Relaxed structures from a DFT study of these cases:
- bulk polar (Pca21) Hf0.5Zr0.5O2; ordered alloy, stress-free
- bulk hcp Ru; stress-free
- a shorted capacitor of polar (Pca21) Hf0.5Zr0.5O2 (111) between Ru(0001) electrodes; 6 cation planes thick, ordered alloy, hcp Ru strained to fit the film, abrupt single-domain model

They can include metastable forms, forms that only their symmetry keeps from distorting, and reference structures, such as a clean host or a free molecule. Many lattices were held, and may come from another functional. Learned potentials proposed many of the starting structures, and made any amorphous part.

A periodic stack of film and electrode (12 Hf, 47 O, 42 Ru and 12 Zr atoms), relaxed in r2SCAN+rVV10 with its third lattice vector free:
113
Lattice="-3.4862 6.227 0 -7.2698 0 0 1.707 1.4355 30.8125" pbc="T T T"
Hf -8.947 3.232 0.136
O -3.529 2.011 0.483
O -9.027 5.402 0.907
O -6.93 2.945 0.953
O -0.637 0.408 1.698
O -4.596 3.77 1.933
O -6.808 6.245 2.064
O -1.859 3.218 2.244
Hf -3.556 2.061 2.71
O -5.47 1.177 2.79
Zr -7.273 2.11 2.853
Zr -8.659 5.293 2.953
Hf -5.165 5.364 3.044
O -6.945 4.128 3.498
O -1.741 1.236 3.807
O -3.212 5.12 3.865
O -4.081 2.534 4.625
O -8.087 5.841 4.973
O -6.821 2.138 5.064
O -5.348 5.346 5.187
O -1.686 3.307 5.716
Hf -7.004 4.154 5.702
Zr -3.495 4.241 5.773
Zr -1.399 1.18 5.894
Hf -5.15 1.266 6.001
O -3.16 6.253 6.451
O -5.206 3.355 6.725
O -3.205 1.016 6.835
O -7.542 4.605 7.63
O -0.75 1.797 7.926
O -3.061 4.251 7.988
O -5.352 1.267 8.169
O -5.175 5.433 8.585
Hf -3.246 6.307 8.687
Zr -4.838 3.305 8.81
Zr -6.993 6.324 8.787
Hf -1.442 3.402 8.916
O -3.148 2.128 9.359
O -8.744 5.45 9.697
O -0.343 0.582 10.539
O -4.295 3.899 10.73
O -6.515 6.321 10.919
O -1.442 3.292 11.013
O -5.169 1.311 11.471
Hf -3.226 2.15 11.568
Zr -7.002 2.162 11.818
Zr -8.33 5.384 11.828
Hf -4.852 5.464 11.966
O -6.566 4.193 12.326
O -1.52 1.323 12.663
O -2.889 5.339 12.68
O -3.935 2.821 13.286
O -7.608 6.061 13.694
O -6.571 2.149 13.871
O -4.996 5.478 14.112
O -1.32 3.553 14.241
Hf -6.726 4.289 14.617
Zr -3.196 4.232 14.692
Zr -1.042 1.29 14.796
Hf -4.861 1.359 14.79
O -2.696 6.305 15.31
O -2.94 1.791 15.372
O -5.025 3.374 15.449
Ru -3.056 1.447 17.412
Ru -0.524 2.375 17.446
Ru -7.238 4.985 17.411
Ru -9.343 6.678 17.359
Ru -5.169 3.276 17.473
Ru -2.501 4.108 17.511
Ru -4.601 5.895 17.482
Ru -4.696 1.711 19.44
Ru -2.057 2.606 19.513
Ru -6.735 3.528 19.507
Ru -4.086 4.398 19.517
Ru -1.477 5.291 19.518
Ru -6.141 6.17 19.486
Ru -3.517 7.075 19.485
Ru -3.149 1.433 21.581
Ru -0.505 2.325 21.595
Ru -5.169 3.203 21.585
Ru -2.542 4.107 21.601
Ru -7.2 5.003 21.598
Ru -4.585 5.894 21.593
Ru -9.232 6.787 21.585
Ru -4.69 1.715 23.734
Ru -2.053 2.609 23.721
Ru -6.734 3.505 23.734
Ru -4.11 4.385 23.712
Ru -1.48 5.291 23.742
Ru -6.146 6.162 23.731
Ru -3.504 7.066 23.746
Ru -3.115 1.443 25.813
Ru -5.177 3.216 25.814
Ru -2.552 4.102 25.802
Ru -4.564 5.872 25.831
Ru -0.522 2.31 25.861
Ru -7.223 4.974 25.863
Ru -1.965 6.772 25.892
Ru -2.051 2.587 27.836
Ru -4.069 4.394 27.802
Ru -6.114 6.14 27.815
Ru -4.586 1.821 27.865
Ru -6.718 3.439 27.879
Ru -1.535 5.265 27.923
Ru -3.595 7.027 27.949
O -6.099 5.879 29.784
O 0.62 3.056 29.935
O -3.957 2.505 29.985
O -1.582 5.621 30.038
O -3.756 6.777 30.342
Hf -1.828 7.622 30.645
Zr -3.493 4.615 30.651
Zr -5.634 7.655 30.686
